Relaxed surfaces of Sr3MnTi2O9 (P-3m1)

Miller indices refer to the conventional cell with roughly a = 5.5 Å, c = 6.8 Å. A slab's termination, or an adsorbate's site, needn't be the most stable one. Unless it was free, the lattice is the bulk crystal's, which may come from another functional.

A (01-11) slab (4 Mn, 36 O, 12 Sr and 8 Ti atoms), relaxed in r2SCAN+U with the first 30 atoms held:
60
Lattice="8.6551 0 0 3.4613 10.3851 0 0 0 21.2519" pbc="T T F"
O 6.059 0.865 8.405
Sr 3.449 1.735 8.395
O 0.869 2.595 8.439
Sr 6.924 3.462 8.405
O 4.325 4.328 8.371
Sr 1.744 5.188 8.415
O 7.79 6.058 8.405
Sr 5.18 6.928 8.395
O 2.6 7.788 8.439
Sr 8.655 8.654 8.405
O 6.056 9.521 8.371
Sr 3.475 10.381 8.415
O 4.329 0 10.34
O 1.715 0.894 10.338
O 7.822 1.744 10.343
Mn 0.866 2.596 10.34
O 5.194 2.596 10.34
O 2.566 3.448 10.338
Ti 4.312 4.332 10.328
O 8.673 4.298 10.343
O 6.059 5.192 10.34
O 3.445 6.087 10.338
O 9.552 6.936 10.343
Mn 2.597 7.789 10.34
O 6.924 7.789 10.34
O 4.297 8.641 10.338
Ti 6.042 9.525 10.328
O 10.404 9.49 10.343
Ti 6.076 0.86 10.353
Ti 7.807 6.052 10.353
O 1.734 0.793 6.527
O 7.76 1.666 6.505
O 5.16 2.592 6.508
O 2.602 3.447 6.539
O 8.618 4.255 6.473
O 5.993 5.148 6.546
O 3.464 5.986 6.526
O 9.49 6.858 6.506
O 6.89 7.785 6.508
O 4.333 8.639 6.539
O 10.349 9.447 6.473
O 7.724 10.341 6.545
Ti 6.07 0.937 6.553
Ti 0.922 2.657 6.586
Mn 4.347 4.367 6.588
Ti 7.801 6.129 6.553
Ti 2.652 7.849 6.587
Mn 6.078 9.56 6.587
Sr 0.003 -0.001 12.075
Sr 3.438 1.739 12.078
Sr 6.949 3.453 12.086
Sr 1.734 5.192 12.075
Sr 5.169 6.931 12.078
Sr 8.679 8.645 12.086
O 0.87 2.595 12.233
O 4.31 4.334 12.249
O 2.6 7.787 12.233
O 6.04 9.526 12.249
O 6.073 0.862 12.279
O 7.803 6.055 12.279

A (01-11) slab with CO added as an adsorbate (1 C, 4 Mn, 37 O, 12 Sr and 8 Ti atoms), relaxed in r2SCAN+U with the first 18 atoms held:
62
Lattice="8.6551 0 0 3.4613 10.3851 0 0 0 21.2519" pbc="T T F"
O 1.734 0.793 6.527
O 7.76 1.666 6.505
O 5.16 2.592 6.508
O 2.602 3.447 6.539
O 8.618 4.255 6.473
O 5.993 5.148 6.546
O 3.464 5.986 6.526
O 9.49 6.858 6.506
O 6.89 7.785 6.508
O 4.333 8.639 6.539
O 10.349 9.447 6.473
O 7.724 10.341 6.545
Ti 6.07 0.937 6.553
Ti 0.922 2.657 6.587
Mn 4.347 4.367 6.588
Ti 7.801 6.129 6.553
Ti 2.652 7.849 6.587
Mn 6.078 9.56 6.587
Sr 0.022 0.019 8.284
Sr 3.464 1.732 8.266
Sr 6.923 3.48 8.263
Sr 1.757 5.21 8.285
Sr 5.19 6.925 8.266
Sr 8.656 8.679 8.263
O 6.062 0.853 8.404
O 9.502 2.593 8.433
O 4.321 4.31 8.389
O 7.79 6.046 8.412
O 11.233 7.778 8.434
O 6.051 9.494 8.388
O 1.716 0.901 10.35
Ti 6.074 0.863 10.431
O 7.826 1.742 10.377
Mn 0.868 2.599 10.396
O 5.193 2.595 10.378
O 2.562 3.45 10.368
Ti 4.317 4.333 10.442
O 8.67 4.292 10.377
O 6.061 5.19 10.404
O 3.443 6.091 10.363
Ti 7.803 6.056 10.42
O 9.551 6.934 10.383
O 6.923 7.784 10.396
Mn 11.251 7.792 10.398
O 4.288 8.646 10.366
Ti 6.045 9.527 10.436
O 10.399 9.482 10.368
O 7.787 10.381 10.386
Sr 8.652 0.003 12.082
Sr 3.42 1.744 12.095
Sr 6.976 3.431 12.103
Sr 10.384 5.191 12.087
Sr 5.14 6.952 12.117
Sr 8.705 8.645 12.1
O 6.082 0.856 12.323
O 0.874 2.588 12.27
O 4.297 4.325 12.315
O 7.837 6.042 12.345
O 2.598 7.792 12.272
O 6.026 9.543 12.309
C 6.592 5.903 14.451
O 7.193 5.148 15.051

A (01-11) slab with CO added as an adsorbate (1 C, 4 Mn, 37 O, 12 Sr and 8 Ti atoms), relaxed in r2SCAN+U with the first 12 atoms held:
62
Lattice="8.6551 0 0 3.4613 10.3851 0 0 0 21.2519" pbc="T T F"
O 6.073 0.862 6.473
O 0.87 2.595 6.518
O 4.31 4.334 6.502
O 7.803 6.055 6.473
O 2.6 7.787 6.518
O 6.04 9.526 6.503
Sr 0.003 -0.001 6.676
Sr 3.438 1.739 6.674
Sr 6.949 3.453 6.666
Sr 1.734 5.192 6.676
Sr 5.169 6.931 6.674
Sr 8.679 8.645 6.666
O 1.714 0.903 8.431
Ti 6.08 0.861 8.362
O 7.825 1.744 8.401
O 5.193 2.592 8.417
Mn 9.521 2.601 8.388
O 2.559 3.449 8.415
Ti 4.314 4.334 8.374
O 8.669 4.291 8.405
O 6.059 5.189 8.411
O 3.445 6.092 8.434
Ti 7.811 6.055 8.363
O 9.553 6.935 8.407
O 6.923 7.786 8.418
Mn 11.251 7.793 8.405
O 4.291 8.644 8.419
Ti 6.044 9.523 8.375
O 10.4 9.486 8.409
O 7.79 10.383 8.415
O 6.081 0.854 10.389
O 9.493 2.604 10.357
O 4.316 4.3 10.399
O 7.804 6.041 10.387
O 11.228 7.796 10.36
O 6.039 9.498 10.401
Sr 0.023 0.014 10.508
Sr 3.462 1.73 10.531
Sr 6.924 3.482 10.529
Sr 1.759 5.227 10.519
Sr 5.182 6.926 10.537
Sr 8.663 8.667 10.537
Ti 6.075 0.932 12.228
Ti 0.914 2.646 12.197
Mn 4.34 4.351 12.189
Ti 7.799 6.105 12.226
Mn 6.079 9.546 12.19
O 1.74 0.808 12.279
O 7.767 1.693 12.316
O 5.163 2.597 12.304
O 2.606 3.455 12.271
O 5.996 5.15 12.263
O 3.48 5.984 12.276
O 9.484 6.882 12.315
O 6.887 7.796 12.301
Ti 2.646 7.866 12.256
O 4.337 8.656 12.28
O 7.728 10.344 12.259
O 8.63 4.28 12.358
O 10.36 9.48 12.367
C 2.58 7.428 14.579
O 2.515 7.081 15.645

A (01-11) slab with CO added as an adsorbate (1 C, 4 Mn, 37 O, 12 Sr and 8 Ti atoms), relaxed in r2SCAN+U with the first 18 atoms held:
62
Lattice="8.6551 0 0 3.4613 10.3851 0 0 0 21.2519" pbc="T T F"
O 1.734 0.793 6.527
O 7.76 1.666 6.505
O 5.16 2.592 6.508
O 2.602 3.447 6.539
O 8.618 4.255 6.473
O 5.993 5.148 6.546
O 3.464 5.986 6.526
O 9.49 6.858 6.506
O 6.89 7.785 6.508
O 4.333 8.639 6.539
O 10.349 9.447 6.473
O 7.724 10.341 6.545
Ti 6.07 0.937 6.553
Ti 0.922 2.657 6.587
Mn 4.347 4.367 6.588
Ti 7.801 6.129 6.553
Ti 2.652 7.849 6.587
Mn 6.078 9.56 6.587
Sr 0.023 0.018 8.282
Sr 3.464 1.731 8.265
Sr 6.924 3.484 8.264
Sr 1.752 5.212 8.283
Sr 5.195 6.924 8.265
Sr 8.655 8.676 8.263
O 6.062 0.855 8.408
O 9.502 2.59 8.437
O 4.315 4.302 8.388
O 7.794 6.043 8.404
O 11.233 7.783 8.433
O 6.05 9.503 8.387
O 4.33 0.001 10.395
O 1.713 0.899 10.359
Ti 6.081 0.868 10.434
O 7.823 1.743 10.383
O 5.19 2.595 10.388
Mn 9.519 2.597 10.401
O 2.557 3.446 10.378
Ti 4.314 4.335 10.435
O 8.672 4.291 10.381
O 6.052 5.197 10.382
O 3.44 6.09 10.353
Ti 7.806 6.06 10.431
O 9.554 6.938 10.376
Mn 2.597 7.79 10.394
O 6.925 7.792 10.372
O 4.294 8.637 10.366
Ti 6.051 9.524 10.434
O 10.403 9.484 10.373
Sr 3.423 1.743 12.097
Sr 6.959 3.469 12.107
Sr 10.382 5.199 12.083
Sr 5.152 6.94 12.092
Sr 8.704 8.639 12.1
Sr 3.464 10.372 12.077
O 6.087 0.85 12.337
O 0.874 2.583 12.285
O 4.296 4.346 12.311
O 7.807 6.064 12.321
O 2.603 7.781 12.271
O 6.033 9.524 12.31
C 7.703 2.057 14.523
O 8.162 1.183 15.076

A (01-11) slab with CO added as an adsorbate (1 C, 4 Mn, 37 O, 12 Sr and 8 Ti atoms), relaxed in r2SCAN+U with the first 12 atoms held:
62
Lattice="8.6551 0 0 3.4613 10.3851 0 0 0 21.2519" pbc="T T F"
O 6.073 0.862 6.473
O 0.87 2.595 6.518
O 4.31 4.334 6.502
O 7.803 6.055 6.473
O 2.6 7.787 6.518
O 6.04 9.526 6.503
Sr 0.003 -0.001 6.676
Sr 3.438 1.739 6.674
Sr 6.949 3.453 6.666
Sr 1.734 5.192 6.676
Sr 5.169 6.931 6.674
Sr 8.679 8.645 6.666
O 4.333 0 8.414
O 1.711 0.907 8.431
Ti 6.079 0.858 8.358
O 7.824 1.745 8.401
O 5.193 2.594 8.421
Mn 9.519 2.601 8.384
O 2.558 3.452 8.417
Ti 4.315 4.332 8.372
O 8.67 4.292 8.4
O 6.059 5.189 8.413
O 3.442 6.094 8.432
Ti 7.811 6.056 8.356
O 9.555 6.934 8.4
O 6.925 7.781 8.423
Mn 11.25 7.792 8.385
O 4.285 8.64 8.419
Ti 6.043 9.525 8.401
O 10.401 9.484 8.403
O 6.085 0.85 10.39
O 9.488 2.614 10.36
O 4.311 4.31 10.399
O 7.818 6.03 10.389
O 11.216 7.796 10.359
O 6.043 9.512 10.395
Sr 0.031 0.009 10.512
Sr 3.464 1.718 10.536
Sr 6.919 3.476 10.53
Sr 1.759 5.206 10.504
Sr 5.196 6.932 10.539
Sr 8.636 8.674 10.539
Ti 6.082 0.912 12.227
Ti 0.916 2.632 12.197
Mn 4.339 4.349 12.189
Ti 7.813 6.073 12.225
Ti 2.622 7.823 12.196
Mn 6.067 9.529 12.249
O 1.725 0.834 12.283
O 7.768 1.701 12.326
O 5.159 2.608 12.3
O 2.603 3.463 12.273
O 5.996 5.159 12.261
O 3.469 6.004 12.281
O 9.5 6.889 12.324
O 6.894 7.792 12.295
O 4.327 8.647 12.269
O 7.739 10.359 12.264
O 8.625 4.296 12.375
O 10.361 9.48 12.368
C 6.111 9.55 14.308
O 6.178 9.582 15.429

A (01-11) slab (4 Mn, 36 O, 12 Sr and 8 Ti atoms), relaxed in r2SCAN+U with the first 12 atoms held:
60
Lattice="8.6551 0 0 3.4613 10.3851 0 0 0 21.2519" pbc="T T F"
O 6.073 0.862 6.473
O 0.87 2.595 6.518
O 4.31 4.334 6.502
O 7.803 6.055 6.473
O 2.6 7.787 6.518
O 6.04 9.526 6.503
Sr 0.003 -0.001 6.676
Sr 3.438 1.739 6.674
Sr 6.949 3.453 6.666
Sr 1.734 5.192 6.676
Sr 5.169 6.931 6.674
Sr 8.679 8.645 6.666
O 1.714 0.902 8.429
Ti 6.08 0.86 8.361
O 7.825 1.743 8.401
Mn 0.866 2.6 8.388
O 5.192 2.593 8.418
O 2.559 3.45 8.416
Ti 4.315 4.332 8.374
O 8.67 4.292 8.404
O 6.059 5.191 8.411
O 3.444 6.095 8.43
Ti 7.811 6.054 8.361
O 9.555 6.935 8.401
O 6.924 7.786 8.419
Mn 11.251 7.792 8.388
O 4.289 8.642 8.416
Ti 6.044 9.525 8.376
O 10.401 9.484 8.404
O 7.789 10.383 8.412
O 6.08 0.85 10.388
O 9.493 2.605 10.359
O 4.312 4.311 10.399
O 7.811 6.042 10.388
O 11.223 7.797 10.359
O 6.04 9.507 10.398
Sr 0.021 0.013 10.517
Sr 3.466 1.728 10.539
Sr 6.921 3.476 10.541
Sr 1.752 5.205 10.517
Sr 5.194 6.92 10.54
Sr 8.652 8.669 10.542
Ti 6.077 0.909 12.23
Ti 0.914 2.633 12.201
Mn 4.34 4.348 12.192
Ti 7.808 6.097 12.23
Ti 2.642 7.829 12.201
Mn 6.071 9.54 12.19
O 1.735 0.815 12.279
O 7.767 1.695 12.318
O 5.161 2.606 12.297
O 2.605 3.459 12.271
O 5.995 5.158 12.261
O 3.467 6.004 12.28
O 9.496 6.889 12.318
O 6.889 7.802 12.294
O 4.334 8.652 12.27
O 7.725 10.351 12.259
O 8.63 4.289 12.356
O 10.359 9.48 12.358

A (01-11) slab with H2O added as an adsorbate (2 H, 4 Mn, 37 O, 12 Sr and 8 Ti atoms), relaxed in r2SCAN+U with the first 12 atoms held:
63
Lattice="8.6551 0 0 3.4613 10.3851 0 0 0 21.2519" pbc="T T F"
O 6.073 0.862 6.473
O 0.87 2.595 6.518
O 4.31 4.334 6.502
O 7.803 6.055 6.473
O 2.6 7.787 6.518
O 6.04 9.526 6.503
Sr 0.003 -0.001 6.676
Sr 3.438 1.739 6.674
Sr 6.949 3.453 6.666
Sr 1.734 5.192 6.676
Sr 5.169 6.931 6.674
Sr 8.679 8.645 6.666
O 1.712 0.902 8.432
Ti 6.081 0.864 8.357
O 7.823 1.741 8.395
O 5.192 2.59 8.424
Mn 9.518 2.6 8.387
O 2.555 3.448 8.425
Ti 4.314 4.331 8.397
O 8.67 4.292 8.401
O 6.061 5.191 8.414
O 3.442 6.097 8.436
Ti 7.809 6.051 8.358
O 9.555 6.937 8.401
O 6.923 7.786 8.421
Mn 11.25 7.794 8.386
O 4.289 8.644 8.415
Ti 6.046 9.525 8.373
O 10.4 9.485 8.398
O 7.79 10.382 8.414
O 6.086 0.845 10.389
O 9.469 2.599 10.357
O 4.325 4.312 10.408
O 7.812 6.038 10.386
O 11.216 7.813 10.356
O 6.039 9.499 10.4
Sr 0.03 0.011 10.506
Sr 3.473 1.734 10.544
Sr 1.757 5.202 10.501
Sr 5.197 6.909 10.536
Sr 8.65 8.664 10.532
Sr 6.898 3.478 10.556
Ti 6.09 0.87 12.226
Ti 0.9 2.633 12.195
O 2.588 3.456 12.247
Ti 7.812 6.1 12.223
Ti 2.648 7.816 12.194
Mn 6.07 9.537 12.189
O 1.737 0.812 12.28
O 7.766 1.688 12.333
O 5.157 2.583 12.335
Mn 4.314 4.351 12.251
O 6.008 5.173 12.286
O 3.453 6.023 12.255
O 9.499 6.888 12.315
O 6.889 7.799 12.3
O 4.331 8.651 12.274
O 7.725 10.344 12.263
O 8.62 4.283 12.372
O 10.35 9.479 12.371
H 4.851 3.325 14.216
O 4.482 4.226 14.288
H 5.26 4.8 14.363

A (01-11) slab with H2O added as an adsorbate (2 H, 4 Mn, 37 O, 12 Sr and 8 Ti atoms), relaxed in r2SCAN+U with the first 18 atoms held:
63
Lattice="8.6551 0 0 3.4613 10.3851 0 0 0 21.2519" pbc="T T F"
O 1.734 0.793 6.527
O 7.76 1.666 6.505
O 5.16 2.592 6.508
O 2.602 3.447 6.539
O 8.618 4.255 6.473
O 5.993 5.148 6.546
O 3.464 5.986 6.526
O 9.49 6.858 6.506
O 6.89 7.785 6.508
O 4.333 8.639 6.539
O 10.349 9.447 6.473
O 7.724 10.341 6.545
Ti 6.07 0.937 6.553
Ti 0.922 2.657 6.587
Mn 4.347 4.367 6.588
Ti 7.801 6.129 6.553
Ti 2.652 7.849 6.587
Mn 6.078 9.56 6.587
Sr 8.646 0.03 8.291
Sr 3.479 1.766 8.271
Sr 6.925 3.486 8.273
Sr 1.746 5.209 8.297
Sr 5.182 6.892 8.268
Sr 8.683 8.665 8.267
O 6.069 0.854 8.395
O 0.862 2.564 8.432
O 4.317 4.306 8.385
O 7.762 6.056 8.398
O 2.624 7.811 8.43
O 6.013 9.481 8.407
O 8.664 4.282 10.342
O 3.437 6.088 10.342
O 9.536 6.937 10.286
Ti 6.054 9.536 10.318
O 7.781 10.381 10.325
O 1.711 0.873 10.415
Ti 6.089 0.865 10.436
O 7.819 1.743 10.37
O 5.189 2.599 10.377
Mn 9.515 2.591 10.409
O 2.559 3.441 10.366
Ti 4.312 4.345 10.448
O 6.053 5.186 10.39
Ti 7.777 6.061 10.442
O 6.897 7.801 10.433
Mn 11.226 7.777 10.403
O 10.401 9.483 10.369
O 4.321 8.659 10.529
Sr 3.448 1.772 12.1
Sr 6.98 3.448 12.097
Sr 10.348 5.189 12.076
Sr 8.707 8.633 12.103
Sr 5.041 6.937 12.241
O 11.12 7.695 12.223
Sr 12.064 10.336 12.214
O 6.077 0.861 12.313
O 9.505 2.614 12.273
O 4.291 4.349 12.318
O 7.852 6.025 12.312
O 6.37 9.69 12.414
H 5.746 9.38 13.144
O 4.568 8.802 13.963
H 4.71 8.874 14.907

A (01-11) slab with H2O added as an adsorbate (2 H, 4 Mn, 37 O, 12 Sr and 8 Ti atoms), relaxed in r2SCAN+U with the first 12 atoms held:
63
Lattice="8.6551 0 0 3.4613 10.3851 0 0 0 21.2519" pbc="T T F"
O 6.073 0.862 6.473
O 0.87 2.595 6.518
O 4.31 4.334 6.502
O 7.803 6.055 6.473
O 2.6 7.787 6.518
O 6.04 9.526 6.503
Sr 0.003 -0.001 6.676
Sr 3.438 1.739 6.674
Sr 6.949 3.453 6.666
Sr 1.734 5.192 6.676
Sr 5.169 6.931 6.674
Sr 8.679 8.645 6.666
O 1.715 0.901 8.426
Ti 6.082 0.869 8.359
O 7.825 1.74 8.393
O 5.188 2.592 8.419
Mn 9.519 2.599 8.386
O 2.556 3.449 8.415
Ti 4.312 4.334 8.373
O 8.671 4.289 8.405
O 6.055 5.188 8.419
O 3.444 6.094 8.428
Ti 7.81 6.051 8.388
O 9.557 6.936 8.415
Mn 2.599 7.793 8.387
O 6.923 7.786 8.423
O 4.29 8.644 8.412
Ti 6.046 9.523 8.372
O 10.401 9.483 8.406
O 7.792 10.381 8.415
O 9.488 2.587 10.349
O 6.091 0.852 10.385
O 4.295 4.307 10.396
O 7.798 6.029 10.405
O 11.238 7.802 10.356
O 6.042 9.503 10.393
Sr 0.026 0.023 10.495
Sr 3.463 1.729 10.523
Sr 1.737 5.211 10.501
Sr 5.223 6.899 10.543
Sr 8.667 8.683 10.507
Sr 6.918 3.516 10.569
Ti 6.08 0.907 12.224
Ti 0.899 2.642 12.191
Mn 4.3 4.331 12.186
Ti 2.687 7.845 12.192
Mn 6.079 9.561 12.181
O 7.732 10.344 12.249
O 1.742 0.793 12.272
O 7.764 1.692 12.337
O 5.146 2.592 12.296
O 2.59 3.438 12.272
O 8.647 4.267 12.346
O 5.921 5.13 12.312
O 3.431 6.002 12.277
Ti 7.869 6.193 12.313
O 9.515 6.908 12.326
O 6.903 7.802 12.279
O 4.356 8.645 12.275
O 10.369 9.478 12.348
H 6.529 5.309 13.974
O 7.366 5.674 14.362
H 7.917 4.895 14.515

A (01-11) slab with H2O added as an adsorbate (2 H, 4 Mn, 37 O, 12 Sr and 8 Ti atoms), relaxed in r2SCAN+U with the first 12 atoms held:
63
Lattice="8.6551 0 0 3.4613 10.3851 0 0 0 21.2519" pbc="T T F"
O 6.073 0.862 6.473
O 0.87 2.595 6.518
O 4.31 4.334 6.502
O 7.803 6.055 6.473
O 2.6 7.787 6.518
O 6.04 9.526 6.503
Sr 0.003 -0.001 6.676
Sr 3.438 1.739 6.674
Sr 6.949 3.453 6.666
Sr 1.734 5.192 6.676
Sr 5.169 6.931 6.674
Sr 8.679 8.645 6.666
O 4.33 0 8.412
O 1.715 0.904 8.432
Ti 6.078 0.863 8.359
O 7.827 1.744 8.402
Mn 0.868 2.604 8.386
O 5.195 2.594 8.415
O 2.561 3.449 8.413
Ti 4.313 4.335 8.374
O 8.669 4.292 8.402
O 6.06 5.19 8.412
O 3.447 6.094 8.435
Ti 7.812 6.055 8.361
O 9.554 6.937 8.404
O 6.924 7.788 8.416
Mn 11.249 7.792 8.41
O 4.291 8.646 8.426
Ti 6.045 9.521 8.373
O 10.402 9.486 8.417
O 6.081 0.861 10.386
O 9.497 2.609 10.355
O 4.316 4.3 10.396
O 7.813 6.045 10.381
O 11.223 7.781 10.383
O 6.05 9.507 10.396
Sr 0.028 0.031 10.488
Sr 3.459 1.732 10.52
Sr 6.939 3.492 10.515
Sr 1.771 5.249 10.546
Sr 8.662 8.67 10.534
Sr 5.164 6.931 10.55
Ti 6.068 0.958 12.223
Ti 0.919 2.65 12.195
Mn 4.351 4.341 12.185
Ti 7.793 6.111 12.22
Mn 6.08 9.558 12.185
O 1.744 0.812 12.269
O 7.77 1.695 12.314
O 5.167 2.593 12.306
O 2.614 3.446 12.275
O 6.012 5.138 12.253
O 3.508 5.948 12.329
O 9.472 6.889 12.339
O 6.876 7.795 12.297
Ti 11.293 7.942 12.29
O 4.337 8.676 12.26
O 7.732 10.348 12.259
O 8.641 4.284 12.362
O 10.354 9.497 12.366
H 3.14 6.508 14.059
O 2.712 7.338 14.379
H 10.448 7.087 14.54

A (01-11) slab with H2O added as an adsorbate (2 H, 4 Mn, 37 O, 12 Sr and 8 Ti atoms), relaxed in r2SCAN+U with the first 18 atoms held:
63
Lattice="8.6551 0 0 3.4613 10.3851 0 0 0 21.2519" pbc="T T F"
O 1.734 0.793 6.527
O 7.76 1.666 6.505
O 5.16 2.592 6.508
O 2.602 3.447 6.539
O 8.618 4.255 6.473
O 5.993 5.148 6.546
O 3.464 5.986 6.526
O 9.49 6.858 6.506
O 6.89 7.785 6.508
O 4.333 8.639 6.539
O 10.349 9.447 6.473
O 7.724 10.341 6.545
Ti 6.07 0.937 6.553
Ti 0.922 2.657 6.587
Mn 4.347 4.367 6.588
Ti 7.801 6.129 6.553
Ti 2.652 7.849 6.587
Mn 6.078 9.56 6.587
Sr 0.059 0.005 8.294
Sr 3.43 1.734 8.28
Sr 6.942 3.513 8.274
Sr 1.752 5.211 8.292
Sr 5.199 6.931 8.277
Sr 8.643 8.647 8.267
O 9.487 2.575 8.434
O 4.347 4.244 8.39
O 7.79 6.042 8.399
O 11.221 7.807 8.415
O 6.066 9.514 8.386
O 6.045 0.899 8.451
O 3.445 6.101 10.233
Ti 6.092 0.86 10.342
O 4.3 8.642 10.343
O 10.406 9.489 10.349
O 4.348 0.006 10.442
O 1.706 0.892 10.365
O 7.804 1.743 10.442
Mn 0.866 2.6 10.426
O 2.567 3.433 10.36
O 8.683 4.294 10.367
O 6.062 5.17 10.381
Ti 7.798 6.039 10.438
O 9.555 6.934 10.355
Mn 2.604 7.787 10.367
O 6.924 7.786 10.368
Ti 4.3 4.352 10.451
Ti 6.069 9.542 10.47
O 5.212 2.554 10.62
Sr 10.382 5.217 12.077
Sr 5.134 6.947 12.085
Sr 8.721 8.586 12.103
Sr 3.49 10.345 12.091
Sr 6.938 3.495 12.245
O 2.624 7.746 12.234
Sr 3.413 1.823 12.251
O 0.89 2.614 12.287
O 4.189 4.547 12.259
O 7.811 6.049 12.324
O 6.016 9.506 12.324
O 6.252 0.503 12.462
H 5.919 1.138 13.165
O 5.313 2.36 13.923
H 5.338 2.312 14.879

A (01-11) slab with H2O added as an adsorbate (2 H, 4 Mn, 37 O, 12 Sr and 8 Ti atoms), relaxed in r2SCAN+U with the first 18 atoms held:
63
Lattice="8.6551 0 0 3.4613 10.3851 0 0 0 21.2519" pbc="T T F"
O 1.734 0.793 6.527
O 7.76 1.666 6.505
O 5.16 2.592 6.508
O 2.602 3.447 6.539
O 8.618 4.255 6.473
O 5.993 5.148 6.546
O 3.464 5.986 6.526
O 9.49 6.858 6.506
O 6.89 7.785 6.508
O 4.333 8.639 6.539
O 10.349 9.447 6.473
O 7.724 10.341 6.545
Ti 6.07 0.937 6.553
Ti 0.922 2.657 6.587
Mn 4.347 4.367 6.588
Ti 7.801 6.129 6.553
Ti 2.652 7.849 6.587
Mn 6.078 9.56 6.587
Sr 0.065 0.003 8.302
Sr 3.434 1.733 8.274
Sr 6.938 3.514 8.271
Sr 1.751 5.211 8.289
Sr 5.2 6.933 8.275
Sr 8.638 8.648 8.269
O 6.081 0.814 8.448
O 9.485 2.568 8.432
O 4.327 4.286 8.374
O 7.795 6.048 8.4
O 11.206 7.847 8.433
O 6.064 9.507 8.388
O 3.451 6.084 10.245
Ti 6.077 0.863 10.336
O 5.196 2.593 10.345
O 2.556 3.443 10.346
O 1.729 0.892 10.367
O 7.813 1.715 10.439
Mn 0.864 2.584 10.416
Ti 4.324 4.333 10.407
O 8.666 4.282 10.358
O 6.062 5.189 10.377
Ti 7.821 6.074 10.441
O 9.56 6.933 10.37
Mn 2.616 7.767 10.407
O 6.921 7.783 10.379
O 4.298 8.639 10.372
Ti 6.059 9.519 10.492
O 7.815 10.381 10.454
O 10.39 9.514 10.577
Sr 3.411 1.781 12.104
Sr 6.977 3.49 12.103
Sr 1.748 5.174 12.072
Sr 5.153 6.909 12.096
O 2.681 7.608 12.226
Sr 3.472 10.305 12.233
O 0.886 2.61 12.278
O 4.278 4.37 12.274
O 7.824 6.047 12.327
Sr 8.78 8.566 12.264
O 6.008 9.506 12.341
O 5.895 1.217 12.457
H 6.205 0.593 13.18
O 10.283 9.766 13.969
H 10.241 9.855 14.922

A (01-11) slab (4 Mn, 36 O, 12 Sr and 8 Ti atoms), relaxed in r2SCAN+U with the first 18 atoms held:
60
Lattice="8.6551 0 0 3.4613 10.3851 0 0 0 21.2519" pbc="T T F"
O 1.734 0.793 6.527
O 7.76 1.666 6.505
O 5.16 2.592 6.508
O 2.602 3.447 6.539
O 8.618 4.255 6.473
O 5.993 5.148 6.546
O 3.464 5.986 6.526
O 9.49 6.858 6.506
O 6.89 7.785 6.508
O 4.333 8.639 6.539
O 10.349 9.447 6.473
O 7.724 10.341 6.545
Ti 6.07 0.937 6.553
Ti 0.922 2.657 6.587
Mn 4.347 4.367 6.588
Ti 7.801 6.129 6.553
Ti 2.652 7.849 6.587
Mn 6.078 9.56 6.587
Sr 0.023 0.02 8.282
Sr 3.464 1.731 8.263
Sr 6.924 3.483 8.262
Sr 1.754 5.212 8.283
Sr 5.195 6.924 8.263
Sr 8.655 8.676 8.261
O 6.062 0.853 8.406
O 9.503 2.589 8.435
O 4.317 4.307 8.388
O 7.793 6.045 8.406
O 11.233 7.781 8.435
O 6.048 9.499 8.388
O 1.715 0.899 10.359
Ti 6.076 0.864 10.434
O 7.825 1.744 10.38
Mn 0.868 2.599 10.398
O 5.192 2.595 10.382
O 2.562 3.449 10.369
Ti 4.318 4.332 10.436
O 8.672 4.291 10.374
O 6.057 5.189 10.39
O 3.446 6.092 10.359
Ti 7.807 6.057 10.434
O 9.556 6.936 10.38
Mn 2.599 7.792 10.398
O 6.922 7.788 10.382
O 4.292 8.641 10.369
Ti 6.048 9.524 10.436
O 10.403 9.483 10.374
O 7.788 10.381 10.39
Sr 8.653 0.002 12.079
Sr 3.421 1.745 12.092
Sr 6.973 3.448 12.098
Sr 10.385 5.194 12.079
Sr 5.152 6.938 12.092
Sr 8.705 8.641 12.098
O 6.081 0.858 12.327
O 0.874 2.593 12.275
O 4.299 4.337 12.314
O 7.812 6.05 12.327
O 2.604 7.786 12.275
O 6.029 9.53 12.314
